Relaxed structures: Cmc21 HfGeTe4(010) on P42/mnm SnO2(100)

2 cells of HfGeTe4(010) on 6 of SnO2(100), with [100] along [01-2]; the film is strained by +4.9% and −0.9% in the plane and −1.4% along its normal. The learned potential PET-MAD placed the film on the substrate, for up to three pairs of terminations. DFT then relaxed up to 6 Å on each side of the interface, with the rest of the substrate held and the rest of the film rigid, and the same atoms of each slab alone.

The interface (12 Ge, 12 Hf, 96 O, 48 Sn and 48 Te atoms), relaxed in r2SCAN+rVV10:
216
Lattice="6.4097 4.7519 0 -6.4097 9.5039 0 0 0 57.6" pbc="T T F"
O -0.001 1.725 6.753
O -3.206 6.477 6.753
O -0.001 6.477 6.753
O 3.204 6.477 6.753
O -3.206 11.229 6.753
O -0.001 11.229 6.753
Sn 1.601 2.321 7.787
Sn -1.603 7.073 7.787
Sn 1.601 7.073 7.787
Sn 4.806 7.073 7.787
Sn -1.603 11.825 7.787
Sn 1.601 11.825 7.787
O 0 3.425 8.646
O 3.205 3.425 8.646
O -3.205 8.177 8.646
O 0 8.177 8.646
O 3.205 8.177 8.646
O 0 12.929 8.646
O -1.604 5.725 9.304
O 1.601 5.725 9.304
O 4.806 5.725 9.304
O -4.809 10.477 9.304
O -1.604 10.477 9.304
O 1.601 10.477 9.304
Sn -0.001 0.005 10.189
Sn -3.206 4.757 10.189
Sn -0.001 4.757 10.189
Sn 3.203 4.757 10.189
Sn -3.206 9.509 10.189
Sn -0.001 9.509 10.189
O -1.604 3.822 11.096
O 1.601 3.822 11.096
O 4.806 3.822 11.096
O -4.809 8.574 11.096
O -1.604 8.574 11.096
O 1.601 8.574 11.096
O 0 1.451 11.648
O -3.205 6.203 11.648
O 0 6.203 11.648
O 3.205 6.203 11.648
O -3.205 10.955 11.648
O 0 10.955 11.648
Sn -1.602 2.376 12.561
Sn 1.602 2.376 12.561
Sn -4.807 7.128 12.561
Sn -1.602 7.128 12.561
Sn 1.602 7.128 12.561
Sn -1.602 11.88 12.561
O 0 3.3 13.484
O 3.205 3.3 13.484
O -3.205 8.052 13.484
O 0 8.052 13.484
O 3.205 8.052 13.484
O 0 12.803 13.484
O -1.602 5.676 14.013
O 1.602 5.676 14.013
O 4.807 5.676 14.013
O -4.807 10.427 14.013
O -1.602 10.427 14.013
O 1.602 10.427 14.013
Sn 0 0 14.937
Sn -3.205 4.752 14.937
Sn 0 4.752 14.937
Sn 3.205 4.752 14.937
Sn -3.205 9.504 14.937
Sn 0 9.504 14.937
O -1.602 3.828 15.86
O 1.602 3.828 15.86
O 4.807 3.828 15.86
O -4.807 8.58 15.86
O -1.602 8.58 15.86
O 1.602 8.58 15.86
O 0 1.452 16.389
O -3.205 6.204 16.389
O 0 6.204 16.389
O 3.205 6.204 16.389
O -3.205 10.956 16.389
O 0 10.956 16.389
Sn -1.602 2.376 17.313
Sn 1.602 2.376 17.313
Sn -4.807 7.128 17.313
Sn -1.602 7.128 17.313
Sn 1.602 7.128 17.313
Sn -1.602 11.88 17.313
O 0 3.3 18.236
O 3.205 3.3 18.236
O -3.205 8.052 18.236
O 0 8.052 18.236
O 3.205 8.052 18.236
O 0 12.803 18.236
O -1.602 5.676 18.765
O 1.602 5.676 18.765
O 4.807 5.676 18.765
O -4.807 10.427 18.765
O -1.602 10.427 18.765
O 1.602 10.427 18.765
Sn 0 0 19.689
Sn -3.205 4.752 19.689
Sn 0 4.752 19.689
Sn 3.205 4.752 19.689
Sn -3.205 9.504 19.689
Sn 0 9.504 19.689
O -1.599 3.827 20.604
O 1.605 3.825 20.603
O 4.808 3.826 20.604
O -4.807 8.578 20.606
O -1.605 8.572 20.599
O 1.603 8.576 20.601
O 0.001 1.443 21.156
O -3.208 6.187 21.163
O 0.006 6.188 21.155
O 3.212 6.195 21.155
O -3.204 10.949 21.154
O 0 10.946 21.159
Sn -1.598 2.385 22.063
Sn 1.606 2.381 22.057
Sn -4.809 7.136 22.062
Sn -1.602 7.12 22.052
Sn 1.612 7.134 22.059
Sn -1.604 11.892 22.057
O -3.201 8.097 22.948
O -0.006 8.104 22.915
O 3.217 8.119 22.941
O 0.013 3.349 22.952
O 3.205 3.348 22.963
O -0.003 12.86 22.953
O -1.582 5.811 23.627
O 1.615 5.799 23.597
O 4.813 5.806 23.612
O -4.809 10.554 23.607
O -1.609 10.556 23.593
O 1.597 10.581 23.627
Sn -0.008 9.448 24.409
Sn 0.026 4.692 24.462
Sn 3.219 4.703 24.469
Sn -3.215 9.447 24.451
Sn 3.224 9.462 24.468
Sn 0.001 14.199 24.468
O 1.59 8.729 25.381
O -1.566 4.027 25.48
O 1.624 4.132 25.535
O 4.816 4.092 25.512
O -4.807 8.848 25.513
O -1.604 8.851 25.482
Te -2.996 5.612 27.653
Te 0.264 7.789 27.805
Te -1.17 9.859 28.886
Te -4.408 7.536 28.96
Te 0.151 4.523 29.227
Te 3.37 6.909 29.219
Hf 1.61 9.407 29.826
Hf -1.595 7.04 29.866
Te -4.279 11.071 30.863
Te -1.078 13.443 30.864
Ge -1.176 2.958 30.979
Ge 2.017 5.351 30.965
Ge -2.808 8.909 31.669
Ge 0.393 11.271 31.664
Te -2.676 5.097 31.805
Te 0.538 7.497 31.831
Hf 0.019 1.102 32.847
Hf 3.223 3.486 32.847
Te -4.668 8.077 33.413
Te -1.463 10.453 33.413
Te 0.432 4.006 33.708
Te 3.637 6.382 33.708
Te 1.781 2.011 35.012
Te 4.986 4.387 35.012
Te -1.427 6.758 35.633
Te 1.777 9.134 35.633
Te -2.759 8.769 36.935
Te 0.446 11.145 36.935
Te -1.464 3.317 37.233
Te 1.741 5.693 37.233
Hf -3.19 5.838 37.789
Hf 0.015 8.214 37.789
Te -5.897 9.865 38.856
Te -2.693 12.241 38.856
Ge 0.397 4.153 38.978
Ge 3.602 6.529 38.978
Ge -4.405 7.726 39.651
Ge -1.2 10.102 39.651
Te -1.092 6.296 39.774
Te 2.113 8.672 39.774
Hf 1.615 2.278 40.839
Hf 4.82 4.654 40.839
Te -3.065 9.265 41.396
Te 0.139 11.641 41.396
Te -1.17 2.818 41.691
Te 2.035 5.194 41.691
Te 0.179 0.823 42.995
Te 3.384 3.199 42.995
Te -3.03 5.57 43.615
Te 0.175 7.946 43.615
Te -4.361 7.581 44.918
Te -1.157 9.957 44.918
Te 0.139 4.505 45.216
Te 3.344 6.881 45.216
Hf -1.588 7.026 45.772
Hf 1.617 9.402 45.772
Te -4.286 11.049 46.781
Te -1.081 13.425 46.781
Ge -1.211 2.962 46.954
Ge 1.994 5.338 46.954
Ge -2.792 8.909 47.606
Ge 0.413 11.285 47.606
Te -2.686 5.104 47.762
Te 0.519 7.48 47.762
Hf 0.007 1.097 48.768
Hf 3.212 3.473 48.768
Te -4.644 8.077 49.348
Te -1.439 10.453 49.348
Te 0.419 3.961 49.689
Te 3.624 6.337 49.689
Te 1.831 1.943 50.887
Te 5.036 4.319 50.887

The strained slab of Cmc21 HfGeTe4(010) alone (12 Ge, 12 Hf and 48 Te atoms), relaxed in r2SCAN+rVV10:
72
Lattice="6.4097 4.7519 0 -6.4097 9.5039 0 0 0 38.4" pbc="T T F"
Te -2.954 5.533 7.591
Te 0.25 7.908 7.591
Te -4.367 7.536 8.793
Te -1.162 9.912 8.793
Te 0.172 4.55 9.133
Te 3.377 6.926 9.133
Hf -1.576 7.057 9.72
Hf 1.629 9.433 9.72
Te -4.262 11.084 10.752
Te -1.057 13.46 10.752
Ge -1.163 2.98 10.877
Ge 2.042 5.356 10.876
Ge -2.789 8.914 11.557
Ge 0.416 11.29 11.557
Te -2.656 5.133 11.7
Te 0.549 7.509 11.7
Hf 0.035 1.122 12.736
Hf 3.24 3.498 12.735
Te -4.648 8.092 13.299
Te -1.443 10.468 13.299
Te 0.452 4.021 13.593
Te 3.657 6.397 13.593
Te 1.801 2.026 14.897
Te 5.006 4.401 14.897
Te -1.408 6.773 15.518
Te 1.797 9.149 15.518
Te -2.739 8.784 16.82
Te 0.465 11.16 16.82
Te -1.444 3.332 17.119
Te 1.761 5.708 17.119
Hf -3.17 5.853 17.674
Hf 0.034 8.229 17.674
Te -5.878 9.879 18.741
Te -2.673 12.255 18.741
Ge 0.417 4.168 18.864
Ge 3.622 6.544 18.864
Ge -4.385 7.741 19.536
Ge -1.18 10.117 19.536
Te -1.072 6.311 19.659
Te 2.133 8.687 19.659
Hf 1.635 2.292 20.724
Hf 4.84 4.668 20.724
Te -3.046 9.28 21.282
Te 0.159 11.656 21.282
Te -1.151 2.833 21.576
Te 2.054 5.208 21.576
Te 0.199 0.838 22.88
Te 3.404 3.213 22.88
Te -3.01 5.585 23.501
Te 0.194 7.961 23.501
Te -4.342 7.596 24.803
Te -1.137 9.972 24.803
Te 0.158 4.52 25.101
Te 3.363 6.896 25.101
Hf -1.568 7.041 25.657
Hf 1.637 9.417 25.657
Te -4.266 11.064 26.666
Te -1.062 13.44 26.666
Ge -1.192 2.977 26.839
Ge 2.013 5.353 26.839
Ge -2.773 8.924 27.491
Ge 0.432 11.3 27.491
Te -2.666 5.119 27.648
Te 0.539 7.495 27.648
Hf 0.026 1.112 28.654
Hf 3.231 3.488 28.654
Te -4.624 8.092 29.233
Te -1.419 10.468 29.233
Te 0.439 3.976 29.574
Te 3.644 6.352 29.574
Te 1.851 1.958 30.772
Te 5.055 4.334 30.772
